Ti4CdCu (Pmmn)

This crystal was modelled from Ti2Au (I4/mmm; itself a constructed crystal) by making a 2 + 2 superlattice of Au and Cd (100) planes, then replacing Au by Ag, then replacing Ag by Cu.

The geometry is from r2SCAN (our DFT code, 500 eV cutoff) under symmetry constraints. Single-point runs followed with the hybrid HSE06 (our DFT code). Values from PBEsol (our DFT code) and the machine-learned potential PET-OMat-S follow a separate relaxation.

Computing times, on virtual CPUs of a shared AMD EPYC server
Method | k-points | One run
r2SCAN (our DFT code) | 12×6×3 | 99 s on 1 CPU
r2SCAN (VASP) | 12×6×3 | not given
PBEsol (our DFT code) | 12×6×3 | 61 s on 1 CPU
r2SCAN (our DFT code, second run) | 12×6×3 | 77 s on 1 CPU
HSE06 (our DFT code) | 11×6×3 | 71 s on 8 CPUs
HISS (our DFT code) | 11×6×3 | 69 s on 8 CPUs
PET-OMat-S | n/a | under 1 s on 1 CPU
One run is the wall time to compute the 12-atom cell from scratch, at fixed geometry with those k-points, plus any analysis of its bands, orbitals and charges, which differs between methods.

The cell's proportions changed by 38% as it relaxed. HSE06 tends to make a metal's bands too wide and its moments too large, so a GGA is often nearer to measurement. The density of states is a broadened average over interpolated bands, and can be 20% or more from the value at the Fermi level itself.

The crystal is orthorhombic (Pmmn). Its primitive cell in POSCAR format:
Ti4CdCu
1.0
0 3.0091 0
0 0 6.2289
10.6782 0 0
Ti Cd Cu
8 2 2
Direct
0 0.9816 0.3239
0 0.5235 0.3419
0.5 0.2684 0.8239
0.5 0.7265 0.8419
0 0.9816 0.6761
0 0.5235 0.6581
0.5 0.2684 0.1761
0.5 0.7265 0.1581
0 0.015 0
0.5 0.235 0.5
0 0.4752 0
0.5 0.7748 0.5

At 0 K, PBEsol finds no imaginary vibration at the zone centre.

Property | Method and value
Formation energy (eV/atom) | r2SCAN gives −0.060, PBEsol gives −0.063, PET-OMat-S gives −0.062
Volume per atom (Å³) | r2SCAN gives 16.68, PBEsol gives 16.22, PET-OMat-S gives 16.99
Bulk modulus (GPa) | PBEsol gives 122, PET-OMat-S gives 107
Density of states within 0.4 eV of E_F (states/eV per atom) | r2SCAN gives 0.73, HSE06 gives 0.47, PBEsol gives 0.85
Shear modulus (GPa) | PBEsol gives 43, PET-OMat-S gives 46
Debye temperature from elasticity (K) | PBEsol gives 345, PET-OMat-S gives 357

It has no band gap in r2SCAN, and the states at the Fermi level are mainly Ti d. It has none in HSE06 or HISS either.